Relaxed crystal structures

K4UO2(CO3)3 (C2/c), relaxed in HSE06:
{"group": "C2/c", "cell": {"a": 10.356, "b": 9.249, "c": 12.353, "beta": 94.53}, "sites": [["K", "8f", 0.1054, 0.1812, 0.044], ["K", "8f", 0.1823, 0.3483, 0.3458], ["U", "4e", 0, 0.6989, 0.25], ["C", "4e", 0, 0.0094, 0.25], ["C", "8f", 0.1249, 0.4583, 0.5866], ["O", "4e", 0, 0.1446, 0.25], ["O", "8f", 0.0433, 0.0664, 0.6721], ["O", "8f", 0.0658, 0.4788, 0.1626], ["O", "8f", 0.105, 0.3192, 0.5802], ["O", "8f", 0.1577, 0.2992, 0.8199], ["O", "8f", 0.1951, 0.4757, 0.0261]]}

PbMgO(CO3) (Pnma), relaxed in HSE06:
{"group": "Pnma", "cell": {"a": 7.038, "b": 6.22, "c": 8.345}, "sites": [["Pb", "4c", 0.9088, 0.25, 0.6432], ["Mg", "4a", 0, 0, 0], ["C", "4c", 0.2193, 0.25, 0.2686], ["O", "4c", 0.0828, 0.25, 0.8689], ["O", "4c", 0.3043, 0.25, 0.4034], ["O", "8d", 0.175, 0.0724, 0.1999]]}

PbBe(CO3)2 (C2), relaxed in HSE06:
{"group": "C2", "cell": {"a": 7.06, "b": 5.602, "c": 6.84, "beta": 106.58}, "sites": [["Pb", "2b", 0, 0.663, 0.5], ["Be", "2a", 0, 0.9393, 0], ["C", "4c", 0.7563, 0.1156, 0.2003], ["O", "4c", 0.8442, 0.1123, 0.0643], ["O", "4c", 0.6186, 0.2733, 0.1914], ["O", "4c", 0.7935, 0.9782, 0.3547]]}

SrBe(CO3)2 (C2), relaxed in HSE06:
{"group": "C2", "cell": {"a": 7.571, "b": 4.408, "c": 7.171, "beta": 96.88}, "sites": [["Sr", "2b", 0, 0.69, 0.5], ["Be", "2a", 0, 0.0192, 0], ["C", "4c", 0.7559, 0.2301, 0.2032], ["O", "4c", 0.8489, 0.2313, 0.0695], ["O", "4c", 0.5927, 0.322, 0.1782], ["O", "4c", 0.8167, 0.1525, 0.3713]]}

BaBe(CO3)2 (C2), relaxed in HSE06:
{"group": "C2", "cell": {"a": 7.645, "b": 4.686, "c": 7.215, "beta": 99.52}, "sites": [["Ba", "2b", 0, 0.69, 0.5], ["Be", "2a", 0, 0.0679, 0], ["C", "4c", 0.7579, 0.2608, 0.1955], ["O", "4c", 0.8515, 0.2724, 0.0672], ["O", "4c", 0.6019, 0.3746, 0.1728], ["O", "4c", 0.8146, 0.1532, 0.3576]]}

BaBe(CO3)2 (I-42d), relaxed in HSE06:
{"group": "I-42d", "cell": {"a": 5.513, "c": 16.509}, "sites": [["Ba", "4a", 0, 0, 0], ["Be", "4b", 0, 0, 0.5], ["C", "8d", 0.4569, 0.25, 0.125], ["O", "8d", 0.2293, 0.25, 0.125], ["O", "16e", 0.5797, 0.278, 0.0589]]}

KBC2O6 (I-42d), relaxed in HSE06:
{"group": "I-42d", "cell": {"a": 6.071, "c": 14.78}, "sites": [["K", "4a", 0, 0, 0], ["B", "4b", 0, 0, 0.5], ["C", "8d", 0.4593, 0.25, 0.125], ["O", "8d", 0.2586, 0.25, 0.125], ["O", "16e", 0.5825, 0.3228, 0.0582]]}

NaBC2O6 (I-42d), relaxed in HSE06:
{"group": "I-42d", "cell": {"a": 5.631, "c": 15.206}, "sites": [["Na", "4a", 0, 0, 0], ["B", "4b", 0, 0, 0.5], ["C", "8d", 0.4347, 0.25, 0.125], ["O", "8d", 0.2182, 0.25, 0.125], ["O", "16e", 0.5678, 0.3014, 0.0565]]}

KBa2Be2(BC4O12)(CO3)2 (I-42d), relaxed in HSE06:
{"group": "I-42d", "cell": {"a": 5.628, "c": 48.163}, "sites": [["K", "4a", 0, 0, 0], ["B", "4b", 0, 0, 0.5], ["Ba", "8c", 0, 0, 0.3331], ["Be", "8c", 0, 0, 0.1675], ["C", "16e", 0.2603, 0.4582, 0.0411], ["O", "16e", 0.2676, 0.2389, 0.042], ["O", "16e", 0.2116, 0.5906, 0.0621], ["O", "16e", 0.3031, 0.5769, 0.0179], ["C", "8d", 0.9659, 0.25, 0.125], ["O", "8d", 0.7424, 0.25, 0.125], ["O", "16e", 0.0865, 0.2153, 0.1475]]}

KBa2Be2(BC4O12)(CO3)2 (C2), relaxed in HSE06:
{"group": "C2", "cell": {"a": 21.975, "b": 4.748, "c": 7.415, "beta": 99.09}, "sites": [["K", "2b", 0, 0.6978, 0.5], ["B", "2a", 0, 0.062, 0], ["Ba", "4c", 0.162, 0.2223, 0.4982], ["Be", "4c", 0.1659, 0.5574, -0.0008], ["C", "4c", 0.0829, 0.7756, 0.1801], ["O", "4c", 0.0277, 0.8919, 0.1574], ["O", "4c", 0.1119, 0.7628, 0.0477], ["O", "4c", 0.1034, 0.6937, 0.3401], ["C", "4c", 0.2528, 0.2679, 0.1992], ["O", "4c", 0.1988, 0.3831, 0.1776], ["O", "4c", 0.2821, 0.2523, 0.0671], ["O", "4c", 0.2745, 0.1842, 0.3611], ["C", "4c", 0.4215, 0.7443, 0.1886], ["O", "4c", 0.3675, 0.8556, 0.1628], ["O", "4c", 0.452, 0.7483, 0.0508], ["O", "4c", 0.4428, 0.6512, 0.3425]]}

KSr2Be2(BC4O12)(CO3)2 (C2), relaxed in r2SCAN:
{"group": "C2", "cell": {"a": 22.259, "b": 4.426, "c": 7.096, "beta": 98.5}, "sites": [["K", "2b", 0, 0.6364, 0.5], ["B", "2a", 0, 0.0698, 0], ["Sr", "4c", 0.1637, 0.2023, 0.5006], ["Be", "4c", 0.1663, 0.5671, -0.0014], ["C", "4c", 0.0839, 0.7749, 0.1876], ["O", "4c", 0.0282, 0.8865, 0.1634], ["O", "4c", 0.1147, 0.7905, 0.0524], ["O", "4c", 0.1038, 0.6715, 0.3515], ["C", "4c", 0.2514, 0.2618, 0.207], ["O", "4c", 0.1969, 0.3726, 0.1836], ["O", "4c", 0.2832, 0.2765, 0.0736], ["O", "4c", 0.2715, 0.1554, 0.3732], ["C", "4c", 0.4195, 0.7324, 0.1971], ["O", "4c", 0.3663, 0.8549, 0.1709], ["O", "4c", 0.4538, 0.7709, 0.0621], ["O", "4c", 0.4369, 0.6044, 0.352]]}

KBa2Be2(BC4O12)(CO3)2 (C2), relaxed in HSE06:
{"group": "C2", "cell": {"a": 7.311, "b": 14.342, "c": 7.444, "beta": 98.93}, "sites": [["K", "2b", 0, 0.8867, 0.5], ["Ba", "2b", 0, 0.2239, 0.5], ["Ba", "2b", 0, 0.5484, 0.5], ["B", "2a", 0, -0.0015, 0], ["Be", "2a", 0, 0.332, 0], ["Be", "2a", 0, 0.6623, 0], ["C", "4c", 0.2497, 0.9051, 0.1808], ["O", "4c", 0.0822, 0.9425, 0.1572], ["O", "4c", 0.3358, 0.8991, 0.0485], ["O", "4c", 0.3126, 0.8806, 0.3417], ["C", "4c", 0.252, 0.2283, 0.1928], ["O", "4c", 0.0928, 0.2702, 0.1732], ["O", "4c", 0.345, 0.2282, 0.0637], ["O", "4c", 0.3076, 0.1912, 0.3472], ["C", "4c", 0.2699, 0.5656, 0.1904], ["O", "4c", 0.105, 0.5987, 0.1657], ["O", "4c", 0.3539, 0.5599, 0.0486], ["O", "4c", 0.3439, 0.5447, 0.348]]}

LiSr2LaBe2(CO3)6 (C2), relaxed in r2SCAN:
{"group": "C2", "cell": {"a": 23.783, "b": 4.67, "c": 6.315, "beta": 101.52}, "sites": [["La", "2b", 0, 0.7427, 0.5], ["Li", "2a", 0, 0.2052, 0], ["Sr", "4c", 0.1697, 0.1896, 0.4989], ["Be", "4c", 0.169, 0.6311, 0.0081], ["C", "4c", 0.0873, 0.7709, 0.2215], ["O", "4c", 0.0439, 0.9371, 0.1992], ["O", "4c", 0.129, 0.8331, 0.1258], ["O", "4c", 0.0908, 0.5613, 0.3556], ["C", "4c", 0.253, 0.278, 0.2079], ["O", "4c", 0.2055, 0.4186, 0.1892], ["O", "4c", 0.2889, 0.3453, 0.0891], ["O", "4c", 0.2646, 0.0974, 0.3613], ["C", "4c", 0.415, 0.8048, 0.2285], ["O", "4c", 0.3643, 0.9116, 0.1767], ["O", "4c", 0.4584, 0.9319, 0.1797], ["O", "4c", 0.4214, 0.5781, 0.3457]]}

LiBa2LaBe2(CO3)6 (C2), relaxed in r2SCAN:
{"group": "C2", "cell": {"a": 23.783, "b": 4.804, "c": 6.492, "beta": 102.07}, "sites": [["La", "2b", 0, 0.7583, 0.5], ["Li", "2a", 0, 0.2103, 0], ["Ba", "4c", 0.1686, 0.1659, 0.5004], ["Be", "4c", 0.1681, 0.6176, 0.0104], ["C", "4c", 0.0865, 0.7754, 0.2213], ["O", "4c", 0.0456, 0.953, 0.2032], ["O", "4c", 0.1268, 0.8115, 0.1185], ["O", "4c", 0.0897, 0.5834, 0.3619], ["C", "4c", 0.2547, 0.2776, 0.1995], ["O", "4c", 0.207, 0.4136, 0.1849], ["O", "4c", 0.2878, 0.3293, 0.072], ["O", "4c", 0.2698, 0.1182, 0.3584], ["C", "4c", 0.4188, 0.819, 0.2227], ["O", "4c", 0.3666, 0.9064, 0.1687], ["O", "4c", 0.4609, 0.9544, 0.1772], ["O", "4c", 0.428, 0.5983, 0.3372]]}

CsBa2Be2(BC4O12)(CO3)2 (I-42d), relaxed in HSE06:
{"group": "I-42d", "cell": {"a": 5.776, "c": 47.897}, "sites": [["Cs", "4a", 0, 0, 0], ["B", "4b", 0, 0, 0.5], ["Ba", "8c", 0, 0, 0.3347], ["Be", "8c", 0, 0, 0.1676], ["C", "16e", 0.268, 0.4647, 0.0421], ["O", "16e", 0.2982, 0.254, 0.045], ["O", "16e", 0.1992, 0.6001, 0.0616], ["O", "16e", 0.3046, 0.568, 0.0178], ["C", "8d", 0.9736, 0.25, 0.125], ["O", "8d", 0.7551, 0.25, 0.125], ["O", "16e", 0.0914, 0.2075, 0.1473]]}
